Relaxed crystal structures

NaNi4O8 (P63/mmc), relaxed in r2SCAN+U:
{"group": "P6_3/mmc", "cell": {"a": 5.586, "c": 11.424}, "sites": [["Na", "2c", "1/3", "2/3", 0.25], ["Ni", "2a", 0, 0, 0], ["Ni", "6g", 0.5, 0, 0], ["O", "12k", 0.1737, 0.3474, 0.0852], ["O", "4f", "1/3", "2/3", 0.5836]]}

KNi4O8 (I4/m), relaxed in r2SCAN+U:
{"group": "I4/m", "cell": {"a": 9.485, "c": 2.871}, "sites": [["K", "2b", 0, 0, 0.5], ["Ni", "8h", 0.349, 0.167, 0], ["O", "8h", 0.1527, 0.2005, 0], ["O", "8h", 0.5435, 0.1708, 0]]}

ZnNi4O8 (P63mc), relaxed in r2SCAN+U:
{"group": "P6_3mc", "cell": {"a": 5.653, "c": 8.956}, "sites": [["Ni", "6c", 0.165, 0.835, 0.25], ["Ni", "2b", "1/3", "2/3", 0.5334], ["Zn", "2b", "1/3", "2/3", 0.9233], ["O", "2a", 0, 0, 0.3527], ["O", "2b", "1/3", "2/3", 0.1447], ["O", "6c", 0.4806, 0.5194, 0.3713], ["O", "6c", 0.1578, 0.8422, 0.6421]]}

CaNi4O8 (P21/m), relaxed in r2SCAN+U:
{"group": "P2_1/m", "cell": {"a": 10.003, "b": 5.645, "c": 4.836, "beta": 103.46}, "sites": [["Ni", "2e", 0.237, 0.25, 0.0537], ["Ni", "4f", 0.2304, 0.5026, 0.5593], ["Ni", "2e", 0.0388, 0.75, 0.9539], ["Ca", "2e", 0.4738, 0.75, 0.183], ["O", "4f", 0.3399, 0.4754, 0.9225], ["O", "2e", 0.3321, 0.25, 0.4346], ["O", "2e", 0.3366, 0.75, 0.4881], ["O", "4f", 0.125, 0.4776, 0.1804], ["O", "2e", 0.1345, 0.25, 0.684], ["O", "2e", 0.1261, 0.75, 0.6385]]}

Ni13O20 (P-1), relaxed in r2SCAN+U:
{"group": "P-1", "cell": {"a": 14.019, "b": 4.808, "c": 5.294, "alpha": 91.14, "beta": 58.03, "gamma": 90}, "sites": [["Ni", "1e", 0.5, 0.5, 0], ["Ni", "2i", 0.2037, -0.0048, 0.9793], ["Ni", "2i", 0.0949, 0.4968, 0.0251], ["Ni", "2i", 0.3982, -0.0032, 0.0033], ["Ni", "2i", 0.913, 0.0033, 0.4349], ["Ni", "2i", 0.2126, 0.4987, 0.4356], ["Ni", "2i", 0.6152, 0.5325, 0.4237], ["O", "2i", 0.9468, 0.3627, 0.2331], ["O", "2i", 0.0633, 0.8331, 0.2389], ["O", "2i", 0.8478, 0.8124, 0.2331], ["O", "2i", 0.2493, 0.8569, 0.2281], ["O", "2i", 0.3618, 0.3302, 0.2381], ["O", "2i", 0.1465, 0.3036, 0.2375], ["O", "2i", 0.6524, 0.8807, 0.2311], ["O", "2i", 0.7635, 0.3436, 0.2352], ["O", "2i", 0.5454, 0.3373, 0.2355], ["O", "2i", 0.4576, 0.8295, 0.2164]]}

Ni5Pd3O12 (R3), relaxed in r2SCAN+U:
{"group": "R3", "cell": {"a": 5.036, "c": 27.332}, "sites": [["Ni", "3a", 0, 0, 0.079], ["Pd", "3a", 0, 0, 0.4218], ["Pd", "3a", 0, 0, 0.5789], ["Pd", "3a", 0, 0, 0.9215], ["Ni", "3a", 0, 0, 0.1762], ["Ni", "3a", 0, 0, 0.3236], ["Ni", "3a", 0, 0, 0.6802], ["Ni", "3a", 0, 0, 0.8207], ["O", "9b", 0.7041, -0.0003, 0.1227], ["O", "9b", 0.3231, 0.0216, 0.3769], ["O", "9b", 0.6925, 0.9943, 0.6255], ["O", "9b", 0.3085, 0.0081, 0.8747]]}
